Relaxed point defects in CuOLi (I4/mmm)

Each is one defect in a periodic cell, named by the atoms that it adds and removes. Nearby atoms may have rearranged, and its site needn't be the most stable one. Unless it was free, the lattice is the bulk crystal's, which may come from another functional.

O in place of one Li atom (Cu32Li31O33, charge -1, atomic moments summing to 1.9 μB), loosely relaxed in r2SCAN:
96
Lattice="8.3936 0 -7.6462 0 -8.3936 -7.6462 0 8.3936 -7.6462" pbc="T T T"
O 8.371 -2.59 -19.107
Cu 7.018 -1.342 -19.111
O 5.746 -0.003 -19.12
Cu 7.028 1.327 -19.131
O 8.37 2.588 -19.128
O 6.795 -4.197 -17.172
Cu 5.532 -2.857 -17.179
O 4.177 -1.599 -17.207
Li 2.944 0.018 -17.203
Li 5.398 0.019 -17.21
O 4.166 1.607 -17.189
Cu 5.52 2.86 -17.225
Li 8.355 2.957 -17.216
O 6.792 4.197 -17.232
Li 8.362 5.433 -17.214
O 8.317 -5.91 -15.294
Li 7.355 -4.2 -15.295
O 8.322 -2.486 -15.294
Cu 6.989 -1.271 -15.295
Li 4.17 -1.221 -15.295
O 2.59 -0.018 -15.295
O 5.721 0.048 -15.294
Li 4.191 1.274 -15.295
Cu 7.013 1.363 -15.295
O 8.363 2.614 -15.295
Li 7.089 4.195 -15.295
O 8.365 5.781 -15.294
Cu 2.828 2.906 -13.64
Cu 5.524 -5.529 -13.41
O 6.796 -4.197 -13.417
Cu 2.845 -2.867 -13.408
Cu 5.532 -2.857 -13.41
O 4.177 -1.599 -13.383
Li 2.944 0.019 -13.387
Li 5.398 0.02 -13.379
O 4.166 1.607 -13.399
Cu 5.52 2.859 -13.364
Li 8.355 2.957 -13.373
O 6.792 4.197 -13.357
Li 8.362 5.433 -13.374
Cu 5.534 5.548 -13.358
Li 4.161 -7.127 -11.456
Li 1.235 -4.196 -11.483
Li 7.152 -4.201 -11.511
O 8.372 -2.59 -11.481
Cu 1.298 -1.321 -11.472
Li 4.155 -1.271 -11.455
Cu 7.018 -1.341 -11.478
O 2.582 -0.004 -11.471
O 5.746 -0.003 -11.468
Cu 1.311 1.331 -11.478
Li 4.16 1.268 -11.486
Cu 7.028 1.327 -11.457
O 8.37 2.588 -11.461
Li 1.235 4.197 -11.458
Li 4.156 7.123 -11.488
Li 7.152 4.193 -11.432
O 1.539 -4.196 -9.653
Cu 5.534 -2.846 -9.585
Li 2.938 -0.024 -9.558
Li 5.395 -0.015 -9.561
O 4.177 1.595 -9.559
Li 0.059 -5.413 -9.501
Li 0.062 -2.986 -9.503
O 4.151 -1.622 -9.536
Cu 2.838 2.858 -9.538
Cu 5.524 2.864 -9.533
O 1.57 4.196 -9.545
Cu 2.844 5.526 -9.535
Cu 2.827 -5.489 -9.308
Cu 2.843 -2.95 -9.222
Cu 1.301 -7.092 -7.649
O 3.48 -4.162 -7.645
Cu 7.005 -1.371 -7.648
Cu 1.29 -1.289 -7.648
Li 4.193 -1.255 -7.648
O 5.717 -0.051 -7.648
O 2.586 0.016 -7.649
Li 4.171 1.228 -7.648
Cu 6.993 1.261 -7.648
Cu 1.319 1.359 -7.649
Li 1.189 4.198 -7.648
Cu 1.316 7.043 -7.648
Cu 2.84 -2.946 -6.069
Li 0.06 -5.412 -5.796
Li 0.061 -2.986 -5.793
O 4.152 -1.622 -5.761
Cu 2.838 2.858 -5.758
Li 2.939 -0.023 -5.739
Li 5.395 -0.015 -5.735
O 4.178 1.596 -5.737
O 1.57 4.196 -5.749
O 1.539 -4.194 -5.641
Cu 1.299 -1.322 -3.828
O 2.583 -0.004 -3.827
Cu 1.313 1.332 -3.817

O in place of one Cu atom (Cu31Li32O33, charge -3), relaxed in r2SCAN:
96
Lattice="8.3936 0 -7.6462 0 -8.3936 -7.6462 0 8.3936 -7.6462" pbc="T T T"
O 8.38 -2.628 -19.171
Cu 7.031 -1.38 -19.154
O 5.77 -0.054 -19.141
Cu 7.04 1.288 -19.114
O 8.386 2.557 -19.126
O 4.316 1.642 -17.37
Cu 5.605 2.881 -17.307
O 6.853 -4.266 -17.23
Cu 5.576 -2.95 -17.215
O 4.246 -1.723 -17.216
Li 5.227 -0.007 -17.228
Li 8.389 2.932 -17.221
O 6.867 4.215 -17.229
Li 4.059 -1.162 -15.36
Li 3.954 1.377 -15.402
O 8.36 -5.89 -15.315
Li 7.254 -4.287 -15.309
Cu 7.041 -1.377 -15.337
O 5.775 -0.042 -15.34
Cu 7.033 1.293 -15.342
O 8.384 2.56 -15.315
Li 7.146 4.16 -15.312
O 8.376 5.735 -15.306
Cu 7.037 6.996 -15.303
O 2.523 -0.067 -15.141
Cu 5.554 -5.568 -13.406
O 6.824 -4.228 -13.395
Cu 2.87 -2.89 -13.414
Cu 5.557 -2.895 -13.405
O 4.225 -1.639 -13.383
Li 2.989 0.018 -13.364
Li 5.42 -0.011 -13.427
Li 8.387 2.906 -13.405
O 6.816 4.155 -13.397
Cu 5.539 5.49 -13.376
O 4.264 1.523 -13.276
Cu 5.558 2.801 -13.341
Cu 2.924 2.88 -13.317
Li 4.094 -7.19 -11.491
Li 1.271 -4.256 -11.526
Li 7.201 -4.222 -11.499
Cu 1.33 -1.364 -11.487
Cu 7.061 -1.374 -11.45
Li 4.212 -1.262 -11.495
O 2.614 -0.042 -11.454
O 5.8 -0.044 -11.458
Cu 1.374 1.331 -11.469
Cu 7.069 1.294 -11.48
Li 1.273 4.146 -11.452
Li 7.188 4.15 -11.485
Li 4.194 1.23 -11.449
Li 4.101 7.164 -11.421
Cu 2.942 -5.473 -9.693
O 1.551 -4.158 -9.697
Li 0.056 -5.458 -9.553
Li 0.033 -3.003 -9.587
Cu 2.844 -2.868 -9.647
Cu 5.568 -2.868 -9.595
O 4.208 -1.62 -9.578
Li 2.973 -0.053 -9.571
Li 5.444 -0.044 -9.561
Cu 2.865 2.815 -9.572
Cu 5.572 2.8 -9.561
Li 0.031 5.423 -9.562
Cu 2.875 5.477 -9.552
O 4.213 1.547 -9.545
O 1.584 4.151 -9.547
Li 1.577 -6.899 -7.744
O 2.853 -5.559 -7.673
Li 1.466 -4.381 -7.666
O 0 -2.635 -7.668
Cu 1.337 -1.381 -7.679
Li 4.198 -1.312 -7.662
O 5.767 -0.064 -7.651
O 2.611 -0.042 -7.684
Li 4.212 1.187 -7.662
Cu 1.336 1.297 -7.68
Cu 7.045 1.275 -7.66
Li 1.227 4.17 -7.664
Cu 1.312 7.028 -7.606
Li 0.06 -5.476 -5.783
Li 2.972 -0.052 -5.802
O 4.213 1.559 -5.784
Cu 2.869 2.828 -5.753
O 1.588 4.164 -5.782
Li 0.001 5.401 -5.763
Li 0.04 -2.997 -5.749
Cu 2.843 -2.885 -5.684
O 4.202 -1.637 -5.749
Li 5.422 -0.047 -5.732
O 1.551 -4.179 -5.636
O 2.592 -0.033 -3.98
Cu 1.373 1.321 -3.856
O 0.007 -2.625 -3.809
Cu 1.336 -1.344 -3.849
O 0.004 2.568 -3.846

Cu in place of one O atom (Cu33Li32O31, charge -3), loosely relaxed in r2SCAN:
96
Lattice="8.3936 0 -7.6462 0 -8.3936 -7.6462 0 8.3936 -7.6462" pbc="T T T"
Cu 7.081 -1.339 -19.161
O 5.809 -0.002 -19.171
Cu 7.091 1.329 -19.156
Li 3.004 -0.01 -17.399
O 6.782 -4.143 -17.267
Cu 5.529 -2.823 -17.303
O 4.241 -1.549 -17.287
O 4.233 1.555 -17.285
Cu 5.54 2.81 -17.311
O 6.788 4.137 -17.263
Li 8.363 -5.4 -17.194
Li 5.464 0.003 -17.233
Li 8.391 2.888 -17.228
Li 8.381 5.395 -17.198
Cu 7.066 -6.977 -15.294
O 8.159 -5.506 -15.296
Li 7.05 -4.047 -15.295
O 8.37 -2.546 -15.298
Li 4.244 -1.372 -15.293
Cu 7.039 -1.287 -15.299
Cu 2.136 0.003 -15.28
O 5.721 -0.002 -15.296
Cu 7.049 1.278 -15.294
Li 4.253 1.368 -15.295
O 8.379 2.542 -15.295
Li 7.061 4.049 -15.295
O 8.145 5.531 -15.299
Cu 7.035 6.979 -15.3
Cu 5.551 -5.512 -13.367
Li 8.365 -5.401 -13.398
Cu 2.791 -2.773 -13.446
Li 5.469 0.004 -13.357
Cu 2.789 2.776 -13.445
Li 8.391 2.889 -13.363
Li 8.383 5.396 -13.401
Cu 5.549 5.501 -13.373
O 6.781 -4.143 -13.325
Cu 5.528 -2.823 -13.278
O 4.241 -1.548 -13.3
O 4.238 1.555 -13.303
Cu 5.543 2.812 -13.277
O 6.79 4.14 -13.329
Li 3.016 -0.003 -13.179
Li 4.225 -7.158 -11.527
Li 1.279 -4.197 -11.475
Li 7.202 -4.199 -11.472
O 0.016 -2.618 -11.499
Cu 1.349 -1.328 -11.472
Cu 1.359 1.338 -11.472
O 0.021 2.619 -11.499
Li 1.279 4.196 -11.475
Li 7.202 4.195 -11.474
Li 4.231 7.153 -11.528
Cu 7.08 -1.339 -11.437
Li 4.233 -1.24 -11.411
O 2.644 0.001 -11.371
O 5.809 -0.002 -11.417
Li 4.23 1.238 -11.415
Cu 7.09 1.331 -11.435
O 1.593 -4.145 -9.564
Li 0.008 -2.898 -9.58
Cu 5.549 -2.894 -9.565
Cu 2.882 2.853 -9.556
Cu 5.552 2.882 -9.579
O 1.59 4.143 -9.566
Cu 2.79 -5.614 -9.512
Cu 2.878 -2.847 -9.547
O 4.239 -1.598 -9.524
Li 2.963 -0.009 -9.525
Li 5.506 0.016 -9.53
O 4.233 1.596 -9.529
Cu 2.797 5.612 -9.507
Cu 1.378 -6.459 -7.653
Li 1.191 4.035 -7.651
Cu 1.382 6.448 -7.663
Li 1.181 -4.038 -7.65
Cu 1.336 -1.294 -7.649
Li 4.246 -1.236 -7.647
O 2.663 -0.002 -7.647
O 5.856 0.011 -7.648
Li 4.245 1.24 -7.648
Cu 1.351 1.301 -7.643
O 4.239 -1.598 -5.769
Li 2.959 -0.011 -5.768
Li 5.503 0.016 -5.767
O 4.23 1.597 -5.767
Cu 2.881 2.855 -5.754
O 1.594 -4.145 -5.737
Li 0.01 -2.896 -5.721
Cu 2.878 -2.846 -5.75
O 1.59 4.145 -5.738
O 2.643 0 -3.92
O 0.014 -2.619 -3.803
Cu 1.349 -1.331 -3.826
Cu 1.357 1.334 -3.813
O 0.023 2.619 -3.798

One interstitial Cu atom (Cu81Li80O80, charge +1), relaxed in r2SCAN:
241
Lattice="-12.5904 -4.1968 -5.7347 4.1968 12.5904 -5.7347 4.1968 -4.1968 -13.3809" pbc="T T T"
Li -5.439 -0.002 -21.03
Li -2.956 -0.002 -21.029
O -4.206 1.59 -21.037
Cu -5.529 2.865 -21.027
Cu -2.865 2.855 -21.033
Li -0.021 2.95 -21.024
O -1.598 4.193 -21.026
Li -0.021 5.444 -21.024
Cu -2.868 5.53 -21.031
Cu 2.881 5.513 -20.909
Li -7.15 -4.193 -19.119
Cu -7.057 -1.336 -19.114
Li -4.2 -1.243 -19.118
O -5.79 -0.001 -19.119
O -2.61 -0.005 -19.121
Li -4.2 1.238 -19.118
Cu -1.347 1.333 -19.117
O -0.006 2.597 -19.116
Li -1.271 4.196 -19.114
Li 1.174 4.196 -19.115
O -0.003 5.793 -19.115
Cu 1.331 7.063 -19.114
Li 4.198 7.221 -19.115
Cu 2.882 2.881 -17.323
Cu 2.881 5.512 -17.322
Cu 5.513 5.512 -17.323
O -4.189 -6.801 -17.193
Cu -5.53 -5.534 -17.203
Cu -2.865 -5.528 -17.202
Li -8.394 -5.435 -17.206
O -6.799 -4.199 -17.207
O -1.592 -4.203 -17.192
Cu -5.531 -2.862 -17.205
Cu -2.859 -2.863 -17.202
O -4.195 -1.594 -17.206
Li -5.438 -0.002 -17.204
Li -2.958 0 -17.206
O -4.199 1.591 -17.207
O 4.197 1.592 -17.221
Cu -5.534 2.861 -17.204
Cu -2.863 2.858 -17.203
Li -0.022 2.949 -17.205
O -6.805 4.195 -17.202
O -1.595 4.195 -17.203
O 1.593 4.196 -17.222
O 6.802 4.197 -17.221
Li -0.021 5.443 -17.205
Cu -5.536 5.531 -17.201
Cu -2.866 5.529 -17.201
O -4.2 6.799 -17.203
O 4.198 6.801 -17.221
Li 5.445 8.416 -17.205
O -8.398 -5.791 -15.295
Li -7.155 -4.195 -15.294
Li -1.247 -4.175 -15.289
Li 1.247 -4.176 -15.29
O -8.396 -2.602 -15.294
O 0.004 -2.598 -15.291
Cu -7.06 -1.333 -15.295
Cu -1.332 -1.329 -15.296
Cu 1.342 -1.331 -15.298
Li -4.199 -1.238 -15.294
Li 4.199 -1.24 -15.294
O -5.791 0.003 -15.293
O -2.602 0.004 -15.296
O 2.607 0.01 -15.302
Li -4.197 1.242 -15.293
Li 4.2 1.242 -15.295
Cu -7.06 1.339 -15.291
Cu -1.335 1.342 -15.297
Cu 1.332 1.332 -15.293
O 0.009 2.606 -15.301
Li -7.151 4.197 -15.293
Li -1.242 4.196 -15.292
Li 1.242 4.198 -15.294
O 0.009 5.787 -15.301
Cu -7.058 7.051 -15.288
Cu -1.333 7.055 -15.293
Cu 1.332 7.062 -15.291
Li -4.196 7.152 -15.291
Li 4.196 7.152 -15.294
O 2.607 8.385 -15.3
O 5.788 8.384 -15.301
Cu -5.538 -5.532 -13.381
Li -8.397 -5.438 -13.381
O -6.803 -4.196 -13.383
O -1.596 -4.193 -13.38
O 1.6 -4.19 -13.381
Li -8.394 -2.957 -13.381
Cu -5.533 -2.86 -13.383
Cu -2.862 -2.855 -13.381
Li 0.001 -2.926 -13.38
Cu 2.863 -2.849 -13.382
O -4.198 -1.59 -13.382
O 4.201 -1.587 -13.386
Li -5.436 0.001 -13.381
Li -2.955 0.004 -13.382
Li 2.958 0.003 -13.383
O -4.194 1.595 -13.381
O 4.198 1.593 -13.385
Cu -5.527 2.864 -13.384
Cu -2.857 2.863 -13.383
Cu 2.863 2.862 -13.378
Li -8.372 2.951 -13.379
Li -0.001 2.957 -13.381
O -6.798 4.199 -13.381
O -1.589 4.199 -13.382
O 1.594 4.196 -13.382
Li 0.001 5.436 -13.383
Cu -5.53 5.536 -13.381
Cu -2.859 5.533 -13.38
Cu 2.862 5.531 -13.377
Cu 5.532 5.53 -13.378
O -4.194 6.802 -13.378
O 4.197 6.799 -13.382
Li -2.955 8.395 -13.38
Li 2.958 8.393 -13.382
Li 5.437 8.394 -13.381
Li -9.635 -4.201 -11.469
Li -7.153 -4.198 -11.469
Li -1.246 -4.175 -11.47
O -8.392 -2.607 -11.467
O 0.003 -2.602 -11.469
Cu -9.728 -1.341 -11.469
Cu -7.057 -1.336 -11.467
Cu -1.332 -1.331 -11.466
Cu 1.34 -1.333 -11.469
Li -4.196 -1.24 -11.469
O -5.787 -0.001 -11.467
O -2.602 0.002 -11.469
O 2.606 0.003 -11.472
Li -4.193 1.242 -11.469
Li 4.199 1.242 -11.47
Cu -7.052 1.335 -11.469
Cu -1.334 1.339 -11.467
Cu 1.336 1.338 -11.47
O -8.39 2.601 -11.47
O 0.001 2.608 -11.468
Li -7.122 4.198 -11.47
Li -1.24 4.196 -11.469
Li 1.239 4.198 -11.467
O -8.387 5.797 -11.469
O 0 5.791 -11.468
Cu -7.046 7.06 -11.467
Cu -1.334 7.06 -11.472
Cu 1.335 7.059 -11.473
Li -4.193 7.155 -11.466
Li 4.196 7.155 -11.467
O -5.783 8.398 -11.463
O -2.603 8.394 -11.465
O 2.603 8.394 -11.468
Li 4.198 9.634 -11.469
Cu 1.334 9.728 -11.472
O -9.988 -4.201 -9.554
O -6.799 -4.2 -9.557
Li -8.391 -2.959 -9.556
Li 0.001 -2.955 -9.557
Cu -5.53 -2.864 -9.555
Cu -2.858 -2.864 -9.558
Cu 2.855 -2.862 -9.562
O -4.194 -1.595 -9.557
Li -5.435 -0.002 -9.556
Li -2.954 -0.001 -9.557
Li 2.955 0.001 -9.559
O -4.192 1.594 -9.555
Li -8.372 2.95 -9.561
Cu -5.525 2.864 -9.554
Cu -2.854 2.862 -9.554
Cu 2.858 2.864 -9.557
Li -0.001 2.955 -9.558
O -6.795 4.2 -9.559
Li -8.372 5.444 -9.56
Li 0.001 5.438 -9.556
Cu -5.528 5.539 -9.552
Cu -2.865 5.529 -9.557
Cu 2.865 5.529 -9.559
Li -5.437 8.395 -9.555
Li -2.954 8.396 -9.555
Li 2.955 8.393 -9.556
O -1.59 4.206 -9.549
O 1.59 4.205 -9.55
O -4.187 6.804 -9.548
O 4.188 6.803 -9.549
O 4.188 9.984 -9.549
O -10.998 0.007 -7.658
O -8.401 2.605 -7.657
Li -9.632 -4.197 -7.643
O -8.395 -2.603 -7.644
O -0.001 -2.608 -7.648
Cu -9.731 -1.334 -7.647
Cu -7.059 -1.334 -7.645
Cu -1.336 -1.337 -7.646
Cu 1.335 -1.339 -7.648
Li -4.199 -1.241 -7.646
O -5.791 0.002 -7.643
O -2.605 -0.003 -7.643
O 2.602 -0.002 -7.647
Li -4.196 1.238 -7.644
Cu -9.725 1.331 -7.648
Cu -7.059 1.337 -7.647
Cu -1.339 1.334 -7.647
Cu 1.333 1.331 -7.649
O -0.002 2.602 -7.647
Li -1.248 4.175 -7.644
Li 1.247 4.175 -7.645
O -0.001 5.789 -7.629
O -2.605 8.393 -7.629
O 2.604 8.395 -7.628
Li 4.219 9.641 -7.644
O 0 10.999 -7.629
Cu -1.316 7.078 -7.528
Cu 1.315 7.078 -7.528
Cu 1.315 9.71 -7.527
Li -8.39 -2.954 -5.731
Cu -11.253 -2.859 -5.734
Cu -5.533 -2.86 -5.736
O -4.198 -1.593 -5.73
Li -5.44 -0.003 -5.731
Li -2.958 -0.003 -5.732
O -4.201 1.587 -5.729
Cu -2.863 2.85 -5.733
Cu -5.534 2.859 -5.735
Li -0.001 2.926 -5.736
O -1.6 4.19 -5.734
O 1.597 4.193 -5.735
Li 0 5.37 -5.735
Cu -2.873 5.521 -5.735
Cu 2.866 5.527 -5.736
Cu 0 8.394 -5.734
Li 3.024 8.394 -5.735
Cu 2.873 11.266 -5.734
Cu 1.317 7.077 -3.941
Cu -1.332 -1.332 -3.823
Li -4.199 -1.242 -3.82
O -2.607 -0.01 -3.813
Li -4.198 1.24 -3.821
Cu -1.342 1.331 -3.817
Cu 1.333 1.329 -3.819
O -0.004 2.598 -3.824
Li -1.247 4.176 -3.826
Li 1.247 4.175 -3.826

One Li vacancy (Cu80Li79O80, charge -1), relaxed in r2SCAN:
239
Lattice="-12.5904 -4.1968 -5.7347 4.1968 12.5904 -5.7347 4.1968 -4.1968 -13.3809" pbc="T T T"
Li -5.44 -0.01 -21.023
Li -2.961 -0.005 -21.024
O -4.196 1.591 -21.031
Cu -5.536 2.858 -21.031
Cu -2.862 2.859 -21.031
Li -0.007 2.954 -21.025
O -1.592 4.191 -21.026
Li -0.011 5.441 -21.035
Cu -2.864 5.529 -21.03
Cu -7.061 -1.306 -19.112
Li -4.212 -1.246 -19.114
O -5.773 0.017 -19.113
O -2.6 0.003 -19.115
Li -4.195 1.236 -19.116
Cu -1.333 1.337 -19.112
Cu 1.337 1.332 -19.107
O 0.002 2.602 -19.112
Li -1.244 4.192 -19.116
Li 1.237 4.194 -19.112
O -0.007 5.784 -19.117
Cu 1.327 7.052 -19.115
Li 4.175 7.133 -19.115
Li -8.291 -5.408 -17.263
O -4.192 -6.807 -17.211
Cu -5.525 -5.522 -17.201
Cu -2.859 -5.535 -17.209
O -1.59 -4.196 -17.203
Cu -5.525 -2.872 -17.199
Cu -2.859 -2.859 -17.209
O -4.19 -1.588 -17.212
Li -5.438 -0.011 -17.206
Li -2.957 -0.006 -17.205
O -4.195 1.592 -17.199
O 4.191 1.597 -17.204
Cu -5.532 2.859 -17.202
Cu -2.859 2.857 -17.2
Li 0.002 2.946 -17.195
Cu 2.855 2.859 -17.196
Cu 5.529 2.861 -17.202
O -6.801 4.197 -17.205
O -1.593 4.194 -17.201
O 1.58 4.194 -17.2
O 6.802 4.197 -17.204
Li -0.005 5.433 -17.207
Cu -5.534 5.533 -17.201
Cu -2.863 5.531 -17.202
Cu 2.847 5.527 -17.194
Cu 5.526 5.528 -17.202
O -4.199 6.8 -17.204
O 4.181 6.791 -17.195
Li 5.43 8.384 -17.208
O -6.77 -4.197 -17.086
O -8.398 -5.796 -15.293
Li -7.16 -4.195 -15.26
Li -1.242 -4.194 -15.293
Li 1.23 -4.206 -15.29
O -8.397 -2.595 -15.292
O 0.008 -2.602 -15.286
Cu -7.057 -1.333 -15.297
Cu -1.327 -1.334 -15.289
Cu 1.36 -1.336 -15.26
Li -4.2 -1.249 -15.3
O -5.786 0.005 -15.291
O -2.6 0 -15.291
O 2.631 -0.001 -15.262
Li -4.193 1.234 -15.292
Cu -7.058 1.336 -15.294
Cu -1.328 1.333 -15.288
Cu 1.36 1.334 -15.26
O 0.007 2.599 -15.285
Li -7.154 4.197 -15.294
Li -1.238 4.191 -15.291
Li 1.231 4.204 -15.289
O -0.013 5.801 -15.302
Cu -7.056 7.054 -15.291
Cu -1.345 7.068 -15.302
Cu 1.332 7.063 -15.297
Li -4.203 7.16 -15.293
Li 4.195 7.155 -15.29
O 2.603 8.399 -15.294
O 5.784 8.39 -15.299
Li 4.297 -1.212 -15.236
Li 4.302 1.211 -15.233
Cu -5.538 -5.535 -13.371
Li -8.4 -5.44 -13.386
O 1.546 -4.256 -13.382
O -6.804 -4.196 -13.361
O -1.601 -4.203 -13.381
Li 0.002 -2.969 -13.381
Li -8.399 -2.95 -13.385
Cu -5.535 -2.859 -13.37
Cu -2.865 -2.864 -13.38
Cu 2.83 -2.935 -13.383
O 4.154 -1.7 -13.382
O -4.197 -1.591 -13.381
Li -5.438 -0.004 -13.382
Li -2.953 -0.002 -13.382
Li 3.176 0 -13.381
O -4.196 1.59 -13.379
O 4.152 1.702 -13.38
Cu -5.532 2.859 -13.383
Cu -2.862 2.86 -13.381
Cu 2.828 2.937 -13.381
Li -8.396 2.955 -13.382
Li 0.004 2.968 -13.38
O -6.802 4.193 -13.384
O -1.598 4.2 -13.38
O 1.546 4.259 -13.381
Cu -5.538 5.536 -13.381
Cu -2.867 5.532 -13.385
Li -0.02 5.457 -13.381
Cu 5.538 5.543 -13.38
Cu 2.837 5.572 -13.382
O -4.199 6.802 -13.385
O 4.199 6.812 -13.38
Li -2.965 8.402 -13.378
Li 2.96 8.399 -13.383
Li 5.442 8.397 -13.386
Li -9.64 -4.194 -11.471
Li -7.164 -4.192 -11.465
Li -1.238 -4.194 -11.471
O -8.398 -2.601 -11.467
O 0.008 -2.6 -11.475
Cu -9.734 -1.334 -11.479
Cu -7.058 -1.336 -11.47
Cu -1.325 -1.332 -11.472
Cu 1.361 -1.335 -11.501
Li -4.194 -1.239 -11.471
O -5.788 0.001 -11.468
O -2.599 0.002 -11.47
O 2.633 0 -11.498
Li -4.192 1.239 -11.469
Li 4.301 1.212 -11.528
Cu -7.058 1.335 -11.47
Cu -1.324 1.334 -11.472
Cu 1.362 1.335 -11.502
O -8.394 2.602 -11.47
O 0.009 2.601 -11.475
Li -7.156 4.194 -11.469
Li -1.237 4.192 -11.47
Li 1.235 4.204 -11.473
O -8.391 5.778 -11.471
O -0.007 5.796 -11.46
Cu -7.052 7.045 -11.47
Cu -1.338 7.062 -11.462
Cu 1.334 7.061 -11.467
Li -4.2 7.157 -11.469
Li 4.197 7.155 -11.472
O -5.775 8.374 -11.468
O -2.605 8.392 -11.469
O 2.605 8.398 -11.469
Li 4.2 9.636 -11.471
Cu 1.335 9.732 -11.47
O -9.985 -4.201 -9.558
O -6.809 -4.188 -9.558
Cu -5.54 -2.852 -9.557
Cu -2.863 -2.858 -9.559
Li 0.009 -2.95 -9.566
Cu 2.858 -2.863 -9.57
O -4.198 -1.589 -9.559
Li -5.439 0.001 -9.555
Li -2.954 0.001 -9.559
Li 2.973 0 -9.593
O -4.195 1.589 -9.557
Cu -5.533 2.857 -9.556
Cu -2.857 2.856 -9.557
Li 0.007 2.949 -9.566
Cu 2.86 2.867 -9.567
O -6.802 4.19 -9.558
O -1.591 4.192 -9.558
O 1.587 4.203 -9.564
Li -8.395 5.431 -9.558
Li -0.004 5.436 -9.555
Cu -5.535 5.529 -9.558
Cu -2.86 5.528 -9.556
Cu 2.856 5.537 -9.56
O -4.196 6.795 -9.556
O 4.196 6.802 -9.561
Li -5.441 8.399 -9.56
Li -2.966 8.397 -9.559
Li 2.956 8.393 -9.558
O 4.196 9.983 -9.557
Li -8.406 -2.943 -9.549
Li -8.403 2.946 -9.549
O -10.968 0 -7.767
Cu 1.339 -1.333 -7.655
O 2.606 0.002 -7.654
Cu 1.335 1.336 -7.654
O -0.004 2.603 -7.651
Li 1.235 4.194 -7.655
Cu -1.35 9.722 -7.653
O -0.015 10.986 -7.654
Li -9.638 -4.186 -7.642
O -8.388 -2.607 -7.635
O 0.002 -2.602 -7.648
Cu -9.721 -1.322 -7.648
Cu -7.054 -1.338 -7.64
Cu -1.335 -1.334 -7.648
Li -4.201 -1.238 -7.646
O -5.786 0 -7.644
O -2.606 -0.002 -7.646
Li -4.198 1.241 -7.643
Cu -9.722 1.324 -7.649
Cu -7.056 1.337 -7.639
Cu -1.34 1.336 -7.649
O -8.387 2.608 -7.636
Li -1.243 4.192 -7.642
O -0.006 5.788 -7.645
Cu -1.342 7.055 -7.646
Cu 1.334 7.052 -7.647
O -2.615 8.386 -7.645
O 2.602 8.389 -7.648
Li 4.196 9.631 -7.646
Cu 1.328 9.722 -7.647
O 1.586 4.197 -5.757
Li -8.411 -2.951 -5.733
Cu -11.257 -2.891 -5.733
Cu -5.537 -2.858 -5.735
O -4.198 -1.591 -5.737
Li -5.439 0.002 -5.732
Li -2.956 0.002 -5.73
O -4.194 1.59 -5.731
Cu -5.531 2.86 -5.733
Cu -2.857 2.857 -5.726
Li -0.006 2.949 -5.732
O -1.59 4.194 -5.725
Li -0.007 5.439 -5.73
Cu 2.856 5.532 -5.747
Li 2.954 8.387 -5.732
Cu 2.836 11.216 -5.735
Li 1.232 4.197 -3.858
Cu -1.338 -1.34 -3.82
Li -4.205 -1.24 -3.825
O -2.61 -0.009 -3.819
Li -4.193 1.245 -3.815
Cu -1.341 1.33 -3.812
Cu 1.332 1.332 -3.82
O -0.007 2.595 -3.823
Li -1.224 4.195 -3.787
